Relaxed surfaces of Mo3Ti4Co (R-3m)

Miller indices refer to the conventional cell with roughly a = 4.4 Å, c = 21.6 Å. A slab's termination, or an adsorbate's site, needn't be the most stable one. Unless it was free, the lattice is the bulk crystal's, which may come from another functional.

A (02-21) slab (12 Co, 36 Mo and 48 Ti atoms, net moment 0.4 μB), relaxed in r2SCAN:
96
Lattice="8.8736 0 0 -2.2311 14.1619 0 0 0 26.1803" pbc="T T F"
Mo -0.01 13.635 7.694
Ti 2.272 2.26 7.844
Ti 6.679 2.514 7.833
Mo 6.598 4.967 7.95
Mo 2.471 5.094 7.987
Ti 6.682 7.598 8.189
Ti 2.106 7.721 8.178
Ti 2.396 12.91 8.56
Ti 6.443 12.946 8.573
Co 2.087 10.317 8.686
Co 6.755 10.337 8.666
Mo 4.416 1.3 8.807
Mo 0.051 1.36 8.802
Ti 0.049 3.908 9.08
Mo 4.386 6.462 9.092
Ti 4.437 3.802 9.173
Mo 0.003 6.489 9.179
Ti 4.419 9.256 9.45
Mo -0.017 11.887 9.382
Ti -0.034 9.158 9.596
Mo 4.412 11.829 9.741
Ti 2.218 0.384 10.093
Ti 6.653 0.403 10.058
Co 6.675 2.967 10.229
Co 2.227 2.937 10.273
Ti 2.212 5.534 10.482
Ti 6.667 5.502 10.464
Mo 2.232 8.195 10.632
Mo 6.595 8.158 10.607
Ti 2.202 10.821 10.949
Ti 6.626 10.821 10.921
Mo 2.197 13.473 11.186
Mo 6.641 13.485 11.18
Ti -0.004 2.009 11.45
Ti 4.449 1.987 11.5
Mo 0.002 4.579 11.713
Mo 4.438 4.59 11.73
Ti 4.424 7.235 11.828
Ti -0.019 7.212 11.876
Co -0.028 9.81 12.072
Co 4.425 9.831 12.051
Ti -0.016 12.406 12.34
Ti 4.419 12.453 12.367
Mo 6.666 0.976 12.627
Mo 2.212 0.927 12.654
Ti 2.223 3.532 12.942
Ti 6.658 3.545 12.931
Mo 2.222 6.204 13.084
Mo 6.636 6.21 13.096
Ti 2.2 8.869 13.249
Ti 6.635 8.882 13.238
Mo 6.646 11.487 13.526
Mo 2.192 11.438 13.553
Ti 0.001 0.008 13.841
Ti 2.208 14.123 13.813
Co 0.013 2.604 14.108
Co 4.433 2.583 14.129
Ti 0.003 5.202 14.304
Ti 4.434 5.179 14.352
Mo -0.017 7.835 14.468
Mo 4.42 7.824 14.451
Ti -0.012 10.405 14.73
Ti 4.409 10.427 14.681
Mo -0.014 13.091 15
Mo 4.43 13.102 14.994
Ti 6.656 1.593 15.231
Ti 2.232 1.593 15.259
Mo 6.626 4.219 15.548
Mo 2.263 4.256 15.573
Ti 2.191 6.912 15.716
Ti 6.646 6.88 15.698
Co 6.631 9.476 15.908
Co 2.183 9.447 15.951
Ti 2.205 12.011 16.122
Ti 6.64 12.03 16.088
Mo 4.446 0.585 16.439
Ti 0.018 3.256 16.584
Ti 4.439 3.158 16.731
Mo 0.001 0.527 16.798
Mo -0.018 5.925 17.001
Ti 4.421 8.612 17.007
Mo 4.472 5.952 17.088
Ti -0.065 8.506 17.1
Mo -0.067 11.054 17.378
Mo 4.442 11.114 17.373
Co 2.103 2.077 17.514
Co 6.771 2.097 17.494
Ti 0.184 13.63 17.607
Ti 4.23 13.666 17.62
Ti 6.752 4.693 18.002
Ti 2.176 4.816 17.991
Mo 6.387 7.32 18.193
Mo 2.26 7.447 18.231
Ti 2.179 9.9 18.347
Ti 6.586 10.154 18.336
Mo 6.637 12.941 18.486
